Relaxed structures from a DFT study of gaseous CoCl2(NHMe2); name: dichloro(dimethylamine)cobalt

They can include metastable forms and fragments. An ion may have rearranged or come apart. Learned potentials proposed many of the starting structures.

The neutral form of CoCl2(NHMe2) (2 C, 2 Cl, 1 Co, 7 H and 1 N atoms, quartet), relaxed in ωB97X-D3(BJ):
13
pbc="F F F"
Co -1.85 -0.623 -0.048
Cl -2.04 -0.109 -2.145
Cl -2.606 -1.399 1.821
C 0.287 1.376 0.221
N 0.096 -0.075 0.403
C 1.057 -0.87 -0.383
H -0.415 1.921 0.868
H 0.073 1.631 -0.826
H 1.318 1.68 0.468
H 0.202 -0.304 1.388
H 0.908 -1.939 -0.17
H 0.87 -0.694 -1.452
H 2.098 -0.595 -0.144

The cation of CoCl2(NHMe2) (2 C, 2 Cl, 1 Co, 7 H and 1 N atoms, charge +1, quintet), relaxed in ωB97X-D3(BJ):
13
pbc="F F F"
Co -1.742 -0.697 -0.055
Cl -2.337 -0.047 -1.906
Cl -2.765 -1.331 1.601
C 0.292 1.376 0.219
N 0.127 -0.092 0.401
C 1.107 -0.883 -0.393
H -0.439 1.908 0.844
H 0.126 1.628 -0.836
H 1.31 1.677 0.511
H 0.264 -0.306 1.389
H 0.968 -1.957 -0.197
H 0.954 -0.677 -1.462
H 2.134 -0.601 -0.117

The anion of CoCl2(NHMe2) (2 C, 2 Cl, 1 Co, 7 H and 1 N atoms, charge -1, triplet), relaxed in ωB97X-D3(BJ):
13
pbc="F F F"
Co -0.789 1.349 2.177
Cl -1.95 2.412 0.667
Cl 0.403 0.225 3.606
C -0.51 -1.329 -0.421
N -0.216 -0.091 -1.13
C 1.144 0.364 -0.882
H -0.301 -1.276 0.668
H 0.096 -2.152 -0.843
H -1.572 -1.59 -0.554
H -0.854 0.628 -0.799
H 1.39 0.453 0.197
H 1.295 1.35 -1.349
H 1.862 -0.342 -1.337

The neutral form of CoCl(NHMe2) (2 C, 1 Cl, 1 Co, 7 H and 1 N atoms, triplet), relaxed in ωB97X-D3(BJ):
12
pbc="F F F"
Co -1.797 0.644 0.603
Cl -3.567 1.708 1.072
C 0.113 -0.453 -1.298
N -0.115 -0.366 0.159
C 1.065 0.183 0.857
H 0.23 0.553 -1.702
H -0.749 -0.919 -1.775
H 1.016 -1.033 -1.522
H -0.272 -1.308 0.506
H 0.89 0.173 1.933
H 1.22 1.215 0.541
H 1.966 -0.398 0.626

The cation of CoCl(NHMe2) (2 C, 1 Cl, 1 Co, 7 H and 1 N atoms, charge +1, quartet), relaxed in ωB97X-D3(BJ):
12
pbc="F F F"
Co -1.771 0.625 0.605
Cl -3.449 1.77 1.005
C 0.081 -0.443 -1.303
N -0.125 -0.409 0.175
C 1.052 0.182 0.879
H 0.173 0.579 -1.676
H -0.767 -0.934 -1.782
H 0.995 -0.988 -1.544
H -0.215 -1.374 0.492
H 0.898 0.136 1.958
H 1.17 1.222 0.569
H 1.96 -0.366 0.622

The anion of CoCl(NHMe2) (2 C, 1 Cl, 1 Co, 7 H and 1 N atoms, charge -1, quartet), relaxed in ωB97X-D3(BJ):
12
pbc="F F F"
Co 1.891 -1.523 2.238
Cl -0.085 -2.522 1.77
C 0.413 -0.093 -1.326
N -0.774 -0.021 -0.488
C -0.707 1.111 0.423
H 0.445 0.773 -1.998
H 0.375 -0.998 -1.939
H 1.35 -0.113 -0.746
H -0.804 -0.867 0.077
H -1.567 1.089 1.097
H 0.207 1.116 1.038
H -0.743 2.047 -0.147
